Relaxed structures from a DFT study of interstitial H in amorphous In-Ga oxide (In:Ga = 1:1)

They can include metastable forms and reference structures, such as a clean host or a free molecule. Learned potentials proposed many of the starting structures, and made any amorphous part.

A periodic cell (Ga36HIn36O108, charge +1), relaxed in HSE06:
181
Lattice="13.1439 0 0 0 13.1439 0 0 0 13.1439" pbc="T T T"
O 13.005 4.077 0.193
In 10.491 7.401 0.205
O 5.71 7.525 0.194
O 3.753 12.779 0.169
Ga 12.78 9.971 0.413
O 12.731 0.891 0.529
O 9.655 5.445 0.501
In 2.738 10.744 0.459
Ga 7.987 0.344 0.579
Ga 5.491 3.502 0.585
In 7.454 6.38 0.631
In 8.033 10.122 0.821
Ga 8.369 3.174 1.018
O 7.019 4.419 1.049
O 12.233 6.496 1.003
O 11.404 11.419 0.962
O 8.714 8.097 1.057
O 0.928 11.221 1.303
In 0.86 2.477 1.391
O 3.365 7.619 1.415
In 11.353 4.409 1.462
O 7.372 1.741 1.611
In 3.72 0.895 1.808
O 7.949 12.048 1.765
Ga 12.007 12.946 1.848
O 4.711 2.726 1.997
O 9.885 3.079 1.956
In 5.24 8.535 2.006
O 12.46 9.076 2.021
O 4.191 10.547 2.124
O 10.391 0.428 2.61
O 6.863 9.691 2.618
O 1.901 1.068 2.667
O 6.756 6.908 2.66
O 12.344 2.799 2.784
O 1.814 3.873 2.757
O 5.321 0.357 3.019
In 12.278 7.365 3.085
In 6.114 11.639 3.054
O 9.576 10.014 3.155
In 0.272 10.498 3.175
O 4.136 5.454 3.311
In 2.721 7.074 3.307
In 8.397 8.211 3.273
Ga 6.024 2.128 3.361
O 11.552 5.317 3.403
Ga 10.642 2.131 3.455
In 9.373 12.031 3.546
O 12.811 12.451 3.451
O 6.697 3.902 3.686
Ga 5.978 5.57 3.693
O 1.981 9.294 3.656
Ga 3.295 3.89 3.832
O 0.841 6.482 3.829
Ga 3.564 10.291 3.869
In 0.251 4.377 4.032
O 10.331 7.471 3.982
O 4.375 8.368 3.985
In 1.291 0.26 4.459
O 4.42 2.635 4.555
O 9.689 3.512 4.628
Ga 10.13 5.556 4.615
O 2.631 11.775 4.671
O 7.268 1.805 4.848
O 8.3 5.708 4.794
O 12.63 9.245 4.765
O 5.113 10.819 4.849
O 7.516 12.018 4.759
In 10.532 9.448 4.987
Ga 7.865 3.676 5.125
O 10.879 1.296 5.164
O 8.256 8.701 5.323
O 10.476 11.538 5.285
O 5.733 6.168 5.427
O 2.307 4.364 5.481
O 12.807 3.282 5.624
In 1.367 8.955 5.614
O 2.783 7.278 5.749
Ga 4.62 7.605 5.707
Ga 6.954 0.342 5.85
In 6.881 10.207 5.869
O 2.156 1.455 6.042
Ga 11.44 12.916 5.999
Ga 3.987 1.791 6.104
O 5.108 0.322 6.211
O 0.142 12.89 6.171
O 10.734 5.296 6.315
In 7.506 6.862 6.316
In 10.891 3.025 6.418
In 3.789 11.771 6.481
Ga 2.458 5.736 6.727
O 5.897 8.441 6.712
O 7.248 4.178 6.914
O 2.714 9.982 6.865
In 1.147 3.197 6.985
O 10.722 8.896 7.02
O 0.791 8.259 7.437
O 9.212 2.269 7.53
O 7.721 13.049 7.5
O 4.026 5.802 7.638
Ga 0.994 0.302 7.729
O 5.371 11.173 7.733
O 10.972 0.012 7.796
O 4.114 2.585 7.778
O 1.116 5.136 7.841
O 7.766 10.055 7.771
In 5.365 4.289 8.031
O 8.661 7.17 8.025
Ga 12.258 8.554 7.952
Ga 9.194 8.988 8.034
O 2.857 13.014 8.166
O 11.588 3.701 8.345
In 10.58 5.564 8.283
Ga 9.289 0.503 8.427
Ga 8.206 3.476 8.444
Ga 2.387 8.872 8.357
O 0.543 1.938 8.492
Ga 6.421 12.378 8.649
In 5.865 9.371 8.7
O 4.093 8.348 8.828
O 12.045 6.889 8.922
O 0.418 12.176 8.919
Ga 3.959 1.175 9.161
O 5.77 0.782 9.35
O 6.013 6.082 9.346
O 11.984 9.684 9.348
O 9 4.879 9.411
In 11.61 11.806 9.392
O 6.685 3.349 9.502
Ga 0.569 5.923 9.497
Ga 4.039 6.57 9.47
O 2.066 7.024 9.513
O 9.53 11.958 9.582
Ga 12.328 2.739 9.708
O 1.842 9.764 9.842
O 9.226 9.048 9.893
O 8.871 1.455 10.03
In 2.142 11.745 9.981
In 7.897 7.048 10.058
O 6.735 11.28 10.127
O 3.928 4.789 10.184
O 0.469 4.142 10.444
Ga 8.49 10.707 10.437
O 6.511 8.587 10.52
O 3.099 2.024 10.563
O 11.867 1.166 10.679
In 11.428 8.233 10.684
O 3.882 12.688 10.653
In 6.955 1.656 10.91
In 5.872 4.704 11.038
O 11.008 3.419 11.14
H 13.118 4.186 11.286
O 0.044 6.824 11.297
O 10.005 6.837 11.269
In 1.936 8.236 11.272
Ga 10.081 1.793 11.456
O 3.912 7.451 11.488
O 11.905 11.811 11.51
In 9.495 4.756 11.558
O 1.417 12.866 11.64
In 2.851 3.831 11.69
O 7.541 5.781 11.722
Ga 2.931 0.748 11.942
In 5.374 11.793 11.894
Ga 12.857 0.212 11.952
O 5.66 2.817 12.032
Ga 5.322 8.791 11.954
O 3.932 10.135 11.977
O 9.021 10.753 12.235
O 6.807 0.109 12.327
O 8.638 2.881 12.308
O 11.45 9.057 12.559
Ga 10.437 11.834 12.6
O 2.122 5.651 12.687
O 9.676 0.403 12.76
O 1.251 9.357 12.78
O 4.57 4.891 12.901
Ga 0.328 5.847 12.914
O 6.27 10.173 12.934
O 2.491 2.238 13.116
Ga 3.785 6.525 13.142

A periodic cell (Ga36HIn36O108, charge +1), relaxed in r2SCAN:
181
Lattice="13.1439 0 0 0 13.1439 0 0 0 13.1439" pbc="T T T"
O 3.791 12.774 0.142
In 10.403 7.44 0.166
O 5.671 7.509 0.17
Ga 12.758 9.946 0.368
In 2.723 10.737 0.43
O 12.691 0.838 0.528
Ga 5.275 3.5 0.547
O 0.299 4.144 0.476
O 9.422 5.539 0.619
Ga 8.007 0.384 0.65
O 12.098 6.308 0.725
In 7.404 6.383 0.653
In 8.047 10.173 0.83
O 11.381 11.386 0.919
O 6.8 4.426 1.041
Ga 8.199 3.235 1.107
H 0.938 4.512 1.127
O 8.676 8.172 1.06
In 11.256 4.245 1.235
O 0.893 11.2 1.29
In 0.913 2.184 1.449
O 3.348 7.675 1.378
O 7.3 1.732 1.711
In 3.813 0.796 1.83
O 7.961 12.07 1.811
Ga 11.951 12.899 1.852
O 4.634 2.712 2.036
O 9.753 3.069 1.996
In 5.258 8.568 1.968
O 12.44 8.979 1.955
O 4.197 10.59 2.114
O 10.353 0.416 2.618
O 1.972 0.845 2.673
O 12.3 2.704 2.696
O 1.823 3.702 2.712
O 6.758 6.918 2.66
O 6.885 9.698 2.656
In 12.254 7.185 2.867
O 5.344 0.352 3.132
In 0.252 10.433 3.131
In 6.146 11.635 3.095
O 4.141 5.434 3.194
O 9.617 10.014 3.17
O 11.515 5.203 3.26
In 2.718 7.095 3.288
In 8.426 8.191 3.276
Ga 6.088 2.125 3.366
Ga 10.602 2.121 3.468
O 12.765 12.41 3.456
O 6.775 3.9 3.648
Ga 5.972 5.539 3.627
O 0.833 6.339 3.604
O 1.993 9.241 3.601
In 9.389 12.025 3.623
Ga 3.353 3.842 3.729
In 0.218 4.274 3.944
O 10.402 7.429 3.95
Ga 3.592 10.243 3.851
O 4.424 8.375 3.966
In 1.283 0.151 4.484
O 4.52 2.684 4.571
Ga 10.189 5.505 4.586
O 9.742 3.484 4.661
O 2.582 11.635 4.728
O 8.361 5.687 4.791
O 12.687 9.386 4.827
O 7.544 12.015 4.813
O 7.325 1.824 4.888
O 5.118 10.816 4.865
In 10.59 9.415 4.966
Ga 7.913 3.695 5.133
O 10.886 1.268 5.185
O 8.288 8.653 5.337
O 2.361 4.378 5.373
O 5.736 6.124 5.368
O 10.465 11.512 5.379
O 12.867 3.189 5.598
O 2.767 7.306 5.631
In 1.437 9.135 5.628
Ga 4.633 7.564 5.694
Ga 7.039 0.359 5.903
In 6.903 10.173 5.873
O 2.246 1.392 5.965
Ga 11.451 12.901 6.037
Ga 4.071 1.778 6.073
O 5.184 0.323 6.244
O 0.165 12.849 6.226
O 10.826 5.238 6.301
In 7.505 6.792 6.325
In 10.97 2.995 6.482
In 3.842 11.772 6.492
Ga 2.455 5.773 6.623
O 5.915 8.396 6.714
In 1.322 3.169 6.861
O 7.296 4.252 6.938
O 10.737 8.818 6.977
O 2.774 10.004 6.96
O 0.838 8.246 7.376
O 4.039 5.884 7.535
O 9.241 2.305 7.566
O 7.798 13.102 7.564
O 4.098 2.6 7.748
O 1.119 5.127 7.705
O 5.458 11.189 7.714
O 11.038 0.089 7.843
Ga 1.061 0.275 7.757
O 7.805 10.022 7.782
Ga 12.297 8.523 7.88
In 5.345 4.319 8.013
O 8.708 7.106 8.042
Ga 9.225 8.939 8.002
O 2.908 12.991 8.159
In 10.561 5.562 8.272
O 0.714 1.976 8.44
Ga 2.381 8.841 8.396
Ga 9.361 0.584 8.531
Ga 8.215 3.494 8.488
O 11.622 3.712 8.511
In 5.895 9.381 8.705
Ga 6.462 12.416 8.665
O 12.049 6.881 8.823
O 4.118 8.382 8.847
O 0.449 12.256 9.027
Ga 3.988 1.175 9.165
O 6.01 6.088 9.307
O 12.018 9.689 9.263
In 11.618 11.76 9.322
O 5.816 0.822 9.376
Ga 0.584 5.892 9.373
Ga 4.049 6.595 9.426
O 2.077 7.017 9.44
O 6.682 3.358 9.516
O 9.059 4.826 9.513
O 9.535 12.01 9.59
Ga 12.738 2.861 9.689
O 9.297 9.076 9.865
O 1.79 9.728 9.869
In 2.188 11.694 10.043
O 3.898 4.785 10.064
In 7.884 7.016 10.065
O 6.746 11.292 10.134
O 9.038 1.588 10.15
Ga 8.506 10.717 10.409
O 3.021 2.032 10.492
O 0.602 4.3 10.492
O 6.575 8.614 10.537
In 11.361 8.255 10.608
O 3.912 12.733 10.642
O 11.995 1.575 10.847
In 7.024 1.703 10.979
In 5.772 4.673 11.04
O 13.088 6.947 11.124
O 9.923 6.839 11.257
In 1.889 8.14 11.28
O 3.946 7.465 11.427
O 11.849 11.991 11.425
In 2.614 3.893 11.505
Ga 10.159 1.942 11.707
In 9.363 4.778 11.682
O 7.428 5.766 11.724
O 1.446 12.851 11.696
Ga 12.895 0.303 11.896
Ga 2.954 0.794 11.926
Ga 5.32 8.801 11.926
O 3.937 10.172 11.924
In 5.404 11.817 11.911
O 5.544 2.768 12.024
O 9.008 10.807 12.212
O 10.989 3.601 12.256
O 6.859 0.117 12.37
O 8.453 2.87 12.373
Ga 0.191 5.784 12.537
O 2.018 5.907 12.491
O 11.409 9.087 12.498
Ga 10.427 11.89 12.566
O 1.235 9.374 12.735
O 4.355 4.862 12.836
O 9.709 0.465 12.861
O 6.243 10.16 12.982
O 2.454 2.248 13.061
Ga 3.751 6.569 13.104

A periodic cell (Ga36HIn36O108, charge +1), relaxed in HSE06:
181
Lattice="13.1439 0 0 0 13.1439 0 0 0 13.1439" pbc="T T T"
O 3.763 12.793 0.143
In 10.383 7.444 0.156
O 5.69 7.541 0.18
Ga 12.775 9.926 0.379
In 2.736 10.721 0.436
O 12.714 0.835 0.54
O 0.261 4.176 0.494
Ga 7.996 0.37 0.645
Ga 5.296 3.512 0.551
O 9.416 5.558 0.61
In 7.395 6.38 0.656
O 12.08 6.344 0.751
In 8.022 10.17 0.793
O 11.417 11.39 0.901
Ga 8.211 3.218 1.1
O 6.826 4.422 1.06
H 0.908 4.516 1.145
O 8.673 8.184 1.055
In 11.242 4.262 1.229
O 0.925 11.162 1.298
In 0.917 2.204 1.446
O 3.362 7.639 1.4
O 7.323 1.721 1.714
In 3.817 0.778 1.844
O 7.975 12.051 1.802
Ga 11.974 12.89 1.855
O 4.649 2.682 2.009
O 9.763 3.074 1.993
In 5.253 8.545 1.988
O 12.459 8.977 1.971
O 4.199 10.563 2.114
O 10.385 0.401 2.639
O 6.881 9.695 2.621
O 1.983 0.886 2.681
O 12.303 2.72 2.691
O 1.814 3.724 2.716
O 6.766 6.915 2.668
In 12.235 7.196 2.887
O 5.366 0.326 3.099
In 0.266 10.421 3.138
In 6.164 11.619 3.099
O 4.137 5.428 3.237
O 9.628 10.011 3.198
O 11.498 5.216 3.262
In 2.716 7.08 3.295
In 8.433 8.216 3.258
Ga 6.078 2.115 3.361
O 12.813 12.395 3.438
Ga 10.614 2.123 3.463
Ga 5.975 5.543 3.646
O 0.824 6.356 3.605
O 2.001 9.25 3.632
In 9.396 12.016 3.615
O 6.74 3.892 3.677
Ga 3.335 3.839 3.752
In 0.197 4.29 3.917
Ga 3.598 10.251 3.855
O 10.389 7.432 3.961
O 4.41 8.367 3.965
In 1.307 0.147 4.476
O 4.48 2.634 4.543
Ga 10.169 5.5 4.59
O 9.725 3.478 4.657
O 2.639 11.679 4.714
O 8.345 5.672 4.807
O 12.687 9.366 4.822
O 7.554 12.008 4.81
O 7.307 1.812 4.885
O 5.141 10.796 4.857
In 10.599 9.42 4.98
Ga 7.897 3.682 5.139
O 10.913 1.289 5.186
O 8.271 8.656 5.315
O 2.37 4.357 5.391
O 5.748 6.146 5.38
O 10.489 11.522 5.354
O 12.834 3.265 5.589
In 1.423 9.073 5.628
O 2.779 7.284 5.65
Ga 4.638 7.579 5.685
Ga 7.023 0.349 5.897
In 6.912 10.172 5.873
O 2.224 1.405 5.98
Ga 11.456 12.912 6.032
Ga 4.055 1.769 6.077
O 5.17 0.308 6.226
O 0.168 12.864 6.2
O 10.768 5.238 6.317
In 7.516 6.826 6.304
In 10.948 3.009 6.47
In 3.852 11.757 6.491
Ga 2.484 5.744 6.633
O 5.912 8.41 6.706
In 1.27 3.182 6.845
O 7.286 4.202 6.944
O 2.778 9.983 6.912
O 10.727 8.836 6.995
O 0.825 8.272 7.399
O 9.259 2.3 7.586
O 4.049 5.832 7.559
O 7.785 13.108 7.56
Ga 1.07 0.282 7.727
O 4.149 2.576 7.748
O 1.127 5.133 7.701
O 5.446 11.187 7.73
O 11.027 0.063 7.834
O 7.796 10.018 7.77
Ga 12.283 8.523 7.902
In 5.371 4.296 8.019
O 8.672 7.119 8.046
Ga 9.213 8.941 8.022
O 2.91 12.99 8.152
In 10.579 5.547 8.289
O 0.707 1.974 8.417
Ga 2.397 8.856 8.378
Ga 9.36 0.574 8.53
Ga 8.221 3.486 8.493
O 11.63 3.708 8.489
In 5.888 9.376 8.693
Ga 6.467 12.408 8.668
O 12.047 6.876 8.839
O 4.12 8.359 8.824
O 0.442 12.249 8.981
Ga 3.999 1.172 9.164
O 6.001 6.06 9.322
O 12.009 9.682 9.288
In 11.62 11.758 9.318
O 5.816 0.799 9.402
Ga 0.601 5.885 9.377
Ga 4.046 6.576 9.416
O 2.078 7.025 9.443
O 6.692 3.353 9.525
O 9.072 4.822 9.508
O 9.54 11.998 9.573
Ga 12.741 2.86 9.67
O 1.839 9.758 9.849
O 9.285 9.08 9.874
In 2.165 11.731 10.02
O 3.885 4.795 10.104
In 7.857 7.008 10.059
O 6.757 11.289 10.133
O 9.029 1.569 10.158
O 0.622 4.281 10.445
Ga 8.514 10.727 10.416
O 3.051 2.033 10.492
O 6.543 8.594 10.511
In 11.367 8.246 10.624
O 3.893 12.723 10.647
O 11.992 1.61 10.855
In 7.022 1.702 10.983
In 5.766 4.669 11.046
O 13.108 6.949 11.14
In 1.904 8.178 11.249
O 9.923 6.843 11.255
O 3.928 7.483 11.449
O 11.833 12.034 11.408
In 2.587 3.889 11.493
Ga 10.144 1.95 11.707
In 9.351 4.788 11.683
O 7.425 5.77 11.723
O 1.424 12.888 11.654
Ga 12.883 0.334 11.897
Ga 2.937 0.803 11.923
Ga 5.319 8.809 11.929
O 3.941 10.175 11.95
In 5.39 11.829 11.89
O 5.572 2.784 12.032
O 9.029 10.813 12.214
O 10.959 3.611 12.265
O 6.843 0.12 12.371
O 8.451 2.874 12.367
O 2.025 5.861 12.522
O 11.422 9.068 12.509
Ga 0.206 5.856 12.601
Ga 10.438 11.902 12.572
O 1.242 9.359 12.729
O 9.702 0.468 12.866
O 4.399 4.884 12.851
O 6.261 10.189 12.92
O 2.4 2.276 13.024
Ga 3.737 6.564 13.101

A periodic cell (Ga36HIn36O108, charge -1), relaxed in r2SCAN:
181
Lattice="13.1439 0 0 0 13.1439 0 0 0 13.1439" pbc="T T T"
O 5.633 7.545 0.138
O 3.78 12.831 0.123
O 0.04 4.104 0.328
In 10.403 7.47 0.29
Ga 12.722 9.971 0.331
In 2.678 10.776 0.397
O 12.714 0.898 0.529
Ga 5.226 3.543 0.546
In 7.373 6.422 0.645
Ga 8.01 0.452 0.661
O 9.353 5.494 0.694
In 8.016 10.211 0.824
O 12.043 6.372 0.92
O 11.373 11.447 0.968
Ga 8.197 3.328 1.137
O 6.738 4.466 1.072
O 8.642 8.21 1.083
In 11.27 4.252 1.236
In 0.888 2.433 1.341
O 3.303 7.736 1.331
O 0.871 11.218 1.282
O 7.31 1.791 1.742
In 3.746 0.822 1.835
O 7.977 12.119 1.815
In 5.237 8.651 1.898
O 12.443 8.977 1.908
Ga 12 12.973 1.859
O 4.587 2.745 2.034
O 9.767 3.078 1.998
O 4.168 10.637 2.071
O 10.389 0.456 2.65
O 1.878 0.946 2.585
O 6.746 6.973 2.642
O 6.874 9.747 2.647
O 12.313 2.718 2.748
O 1.855 3.768 2.685
In 12.245 7.249 2.991
O 5.33 0.383 3.083
O 4.176 5.447 3.107
In 0.193 10.427 3.106
In 6.163 11.686 3.095
In 2.731 7.077 3.218
O 9.64 10.02 3.199
Ga 6.121 2.136 3.346
In 8.412 8.226 3.274
O 11.535 5.232 3.376
Ga 10.625 2.163 3.498
O 12.762 12.404 3.467
Ga 3.426 3.811 3.615
O 6.798 3.921 3.638
Ga 5.992 5.561 3.579
O 1.972 9.303 3.578
In 9.446 12.032 3.607
O 0.855 6.412 3.692
Ga 3.573 10.303 3.816
In 0.26 4.308 3.915
O 4.386 8.431 3.878
O 10.349 7.436 3.987
In 1.288 0.183 4.415
O 4.601 2.692 4.537
O 2.66 11.751 4.649
O 9.741 3.498 4.683
Ga 10.182 5.521 4.652
O 12.63 9.209 4.716
O 8.336 5.696 4.794
O 5.143 10.841 4.827
O 7.586 12.057 4.8
O 7.356 1.839 4.878
Ga 7.909 3.717 5.143
In 10.547 9.398 5.051
O 10.921 1.298 5.23
O 2.472 4.297 5.264
O 5.704 6.201 5.293
O 8.295 8.692 5.33
O 10.51 11.517 5.383
O 12.873 3.29 5.613
O 2.804 7.267 5.582
Ga 4.635 7.679 5.595
In 1.396 8.998 5.555
O 2.323 1.373 5.846
Ga 7.088 0.388 5.911
In 6.942 10.237 5.863
Ga 4.132 1.776 6.019
Ga 11.475 12.916 6.06
O 5.233 0.321 6.228
O 0.196 12.839 6.202
In 7.447 6.822 6.287
O 10.653 5.243 6.426
In 10.979 3.044 6.51
Ga 2.657 5.657 6.487
In 3.851 11.779 6.453
O 5.888 8.498 6.622
In 1.393 3.054 6.766
O 2.836 9.949 6.791
O 7.264 4.232 6.94
O 10.742 8.796 7.066
O 0.842 8.384 7.383
O 4.136 5.865 7.517
O 9.253 2.316 7.596
O 1.375 4.964 7.582
O 7.812 13.121 7.58
O 4.083 2.573 7.707
O 5.432 11.209 7.734
Ga 1.037 0.175 7.784
O 7.835 10.123 7.769
O 11.061 0.048 7.872
Ga 12.305 8.392 8.008
In 5.34 4.276 8.06
O 8.274 7.306 8.076
Ga 9.196 8.934 8.085
O 2.894 12.959 8.114
Ga 2.43 8.885 8.315
O 0.694 1.898 8.36
In 10.713 5.593 8.433
Ga 8.236 3.546 8.49
O 11.636 3.674 8.525
Ga 9.383 0.598 8.552
In 5.933 9.364 8.641
O 12.484 6.647 8.661
Ga 6.446 12.443 8.659
O 4.138 8.369 8.768
Ga 3.951 1.146 9.135
H 10.37 7.302 9.117
O 0.457 12.159 9.059
Ga 0.813 5.678 9.183
O 5.793 0.855 9.358
O 5.949 6.08 9.395
Ga 4.042 6.605 9.424
O 2.105 6.966 9.428
O 12.021 9.603 9.365
In 11.615 11.685 9.365
O 6.695 3.378 9.533
O 9.04 4.888 9.518
Ga 12.771 2.789 9.65
O 9.555 12.059 9.636
O 1.84 9.677 9.831
O 9.196 9.174 9.94
O 3.843 4.767 10.051
In 7.818 7.043 10.124
In 2.196 11.626 10.128
O 9.002 1.596 10.162
O 6.733 11.378 10.166
O 0.706 4.198 10.341
O 2.983 2.024 10.439
Ga 8.475 10.807 10.446
O 6.494 8.659 10.526
O 3.899 12.748 10.614
In 11.208 8.205 10.685
O 12.009 1.548 10.825
In 6.986 1.733 10.991
In 5.704 4.675 11.057
In 1.698 8.052 11.241
O 12.911 6.967 11.338
O 3.866 7.532 11.411
In 2.556 3.9 11.49
O 9.721 6.91 11.474
O 11.854 11.984 11.469
Ga 10.114 1.964 11.685
In 9.279 4.803 11.711
O 1.447 12.855 11.714
O 7.345 5.754 11.756
Ga 12.892 0.317 11.918
Ga 2.947 0.828 11.897
Ga 5.237 8.842 11.891
O 3.909 10.264 11.895
In 5.394 11.863 11.923
O 5.471 2.772 12.034
O 10.877 3.602 12.143
O 8.958 10.916 12.252
O 6.837 0.163 12.404
O 8.361 2.871 12.41
O 1.968 5.965 12.452
O 11.294 9.165 12.536
O 1.181 9.477 12.614
Ga 10.425 11.927 12.61
Ga 0.154 5.789 12.737
O 4.308 4.902 12.831
O 9.708 0.51 12.875
O 2.462 2.307 13.005
O 6.192 10.175 13
Ga 3.691 6.612 13.064

A periodic cell (Ga36HIn36O108, charge -1), relaxed in HSE06:
181
Lattice="13.1439 0 0 0 13.1439 0 0 0 13.1439" pbc="T T T"
O 3.758 12.846 0.12
O 5.659 7.58 0.157
O 0.017 4.12 0.349
In 10.384 7.461 0.262
Ga 12.738 9.943 0.351
In 2.692 10.747 0.407
O 12.732 0.897 0.539
Ga 5.247 3.556 0.551
Ga 7.994 0.433 0.655
O 9.354 5.518 0.671
In 7.369 6.418 0.651
In 7.995 10.206 0.79
O 12.029 6.389 0.911
O 11.41 11.451 0.948
Ga 8.204 3.302 1.124
O 6.767 4.462 1.086
O 8.647 8.22 1.078
In 11.252 4.261 1.22
In 0.89 2.449 1.344
O 0.903 11.18 1.293
O 3.32 7.69 1.363
O 7.324 1.779 1.741
In 3.752 0.82 1.833
O 7.984 12.1 1.806
In 5.234 8.615 1.934
O 12.454 8.981 1.939
Ga 12.018 12.967 1.862
O 4.598 2.731 2.014
O 9.77 3.088 1.996
O 4.17 10.598 2.074
O 1.9 0.975 2.597
O 6.871 9.742 2.614
O 10.415 0.444 2.671
O 12.311 2.732 2.744
O 1.846 3.775 2.702
O 6.762 6.965 2.654
O 5.348 0.359 3.04
In 12.227 7.24 2.973
In 0.216 10.422 3.119
In 6.173 11.669 3.095
O 4.173 5.442 3.156
In 2.725 7.062 3.24
O 9.648 10.026 3.222
Ga 6.112 2.124 3.341
In 8.428 8.25 3.256
O 11.512 5.242 3.367
O 12.81 12.399 3.449
Ga 10.635 2.168 3.496
Ga 3.413 3.807 3.638
Ga 5.995 5.564 3.603
O 1.98 9.305 3.616
In 9.443 12.03 3.602
O 6.765 3.913 3.667
O 0.84 6.418 3.679
Ga 3.579 10.301 3.822
In 0.233 4.32 3.889
O 4.375 8.416 3.892
O 10.352 7.448 3.996
In 1.314 0.18 4.411
O 4.566 2.639 4.512
O 9.727 3.493 4.682
Ga 10.17 5.521 4.656
O 12.644 9.254 4.747
O 2.693 11.767 4.654
O 8.329 5.685 4.814
O 5.158 10.826 4.821
O 7.586 12.047 4.796
O 7.34 1.823 4.871
Ga 7.898 3.703 5.149
In 10.567 9.415 5.051
O 10.951 1.323 5.232
O 2.487 4.283 5.289
O 5.719 6.216 5.313
O 8.276 8.697 5.303
O 10.52 11.537 5.36
O 12.849 3.36 5.605
O 2.805 7.256 5.608
Ga 4.632 7.677 5.605
In 1.394 8.988 5.576
Ga 7.068 0.377 5.904
O 2.299 1.391 5.863
In 6.945 10.234 5.862
Ga 4.113 1.769 6.026
Ga 11.479 12.929 6.054
O 5.215 0.308 6.213
O 0.199 12.86 6.183
In 7.463 6.868 6.261
O 10.628 5.245 6.43
In 10.966 3.059 6.503
Ga 2.671 5.641 6.503
In 3.858 11.766 6.462
O 5.88 8.512 6.618
In 1.347 3.071 6.748
O 2.827 9.953 6.797
O 7.26 4.171 6.945
O 10.729 8.816 7.063
O 0.83 8.409 7.405
O 4.144 5.824 7.534
O 9.277 2.309 7.617
O 1.381 4.964 7.591
O 7.796 13.13 7.574
O 4.133 2.557 7.711
O 5.425 11.208 7.749
Ga 1.042 0.189 7.762
O 7.822 10.109 7.757
O 11.052 0.027 7.862
Ga 12.286 8.395 8.008
In 5.37 4.258 8.058
O 8.252 7.31 8.072
Ga 9.188 8.932 8.095
O 2.894 12.968 8.106
O 0.686 1.906 8.344
Ga 2.429 8.893 8.324
In 10.714 5.591 8.429
Ga 9.381 0.586 8.549
Ga 8.243 3.532 8.493
O 11.645 3.685 8.506
In 5.92 9.36 8.631
O 12.477 6.651 8.667
O 4.134 8.348 8.75
Ga 6.452 12.435 8.665
O 0.449 12.155 9.018
Ga 3.959 1.144 9.133
H 10.365 7.318 9.086
Ga 0.811 5.686 9.184
O 5.789 0.832 9.384
O 5.947 6.059 9.402
Ga 4.042 6.587 9.41
O 2.105 6.967 9.437
O 12.001 9.603 9.366
In 11.615 11.688 9.357
O 6.704 3.373 9.54
O 9.053 4.877 9.511
Ga 12.768 2.799 9.637
O 9.556 12.042 9.612
O 1.871 9.694 9.846
O 9.181 9.17 9.944
O 3.842 4.778 10.084
In 7.8 7.045 10.114
In 2.165 11.653 10.108
O 8.991 1.573 10.169
O 6.744 11.378 10.166
O 0.707 4.199 10.33
O 3.012 2.024 10.442
O 6.463 8.642 10.503
Ga 8.481 10.81 10.451
O 3.874 12.731 10.614
In 11.225 8.201 10.688
O 12.006 1.584 10.83
In 6.981 1.733 10.992
In 5.707 4.677 11.06
In 1.71 8.06 11.237
O 12.932 6.971 11.34
O 9.735 6.907 11.445
O 3.855 7.544 11.44
O 11.834 12.029 11.446
In 2.547 3.897 11.477
Ga 10.095 1.969 11.685
In 9.269 4.812 11.701
O 1.421 12.887 11.673
O 7.347 5.768 11.753
Ga 12.877 0.348 11.918
Ga 2.928 0.831 11.895
Ga 5.242 8.848 11.901
O 3.916 10.263 11.929
In 5.378 11.873 11.902
O 5.498 2.795 12.04
O 10.848 3.608 12.151
O 8.983 10.915 12.252
O 6.818 0.167 12.401
O 8.359 2.875 12.401
O 1.971 5.929 12.466
O 11.315 9.14 12.543
O 1.19 9.446 12.633
Ga 10.435 11.938 12.615
Ga 0.156 5.797 12.746
O 4.349 4.924 12.846
O 9.697 0.511 12.879
O 6.218 10.208 12.937
O 2.423 2.326 12.978
Ga 3.675 6.603 13.067
